Relaxed surfaces of CsAs6Co20 (Cm)

Miller indices refer to the conventional cell with roughly a = 7.1 Å, b = 7.1 Å, c = 16.3 Å, beta = 96.3°. A slab's termination, or an adsorbate's site, needn't be the most stable one. Unless it was free, the lattice is the bulk crystal's, which may come from another functional.

A (001) slab (12 As, 40 Co and 2 Cs atoms, net moment 16.1 μB), relaxed in r2SCAN with the first 44 atoms held:
54
Lattice="6.9668 0 0 0 7.1426 0 0 0 33.5807" pbc="T T F"
Co 1.74 0 12.525
Co 5.227 0 12.524
Co 1.743 3.571 12.524
Co 5.224 3.571 12.525
Co 0 1.782 12.604
Co 3.483 1.789 12.604
Co 0 5.361 12.604
Co 3.483 5.353 12.604
Co 0 0 14.14
Co 3.484 0 14.128
Co 0.001 3.571 14.128
Co 3.483 3.571 14.14
Co 1.742 1.786 14.262
Co 5.225 1.785 14.262
Co 1.742 5.356 14.262
Co 5.225 5.358 14.262
As 1.746 0 15.856
As 5.221 0 15.859
As 1.738 3.571 15.859
As 5.23 3.571 15.856
Co 1.742 1.785 17.527
Co 5.225 1.786 17.527
Co 1.742 5.357 17.527
Co 5.225 5.356 17.527
Co 0.002 0 17.574
Co 3.482 0 17.579
Co 3.485 3.571 17.574
Co 6.965 3.571 17.579
Co 0 1.785 19.186
Co 3.484 1.786 19.186
Co 0 5.357 19.186
Co 3.484 5.356 19.186
Co 1.741 0 19.338
Co 5.226 0 19.331
Co 1.743 3.571 19.331
Co 5.225 3.571 19.338
Co 3.485 0 20.991
Co 6.965 0 20.992
Co 1.742 1.786 20.97
Co 5.225 1.785 20.97
Co 0.002 3.571 20.991
Co 3.482 3.571 20.992
Co 1.742 5.356 20.97
Co 5.225 5.358 20.97
Cs -0.001 0 8.596
As 1.802 1.819 10.958
As 5.165 1.82 10.958
As 1.802 5.324 10.958
As 5.165 5.323 10.958
As 3.52 1.743 22.606
As 6.931 1.744 22.606
As 3.52 5.4 22.606
As 6.931 5.398 22.606
Cs 1.743 3.571 24.988
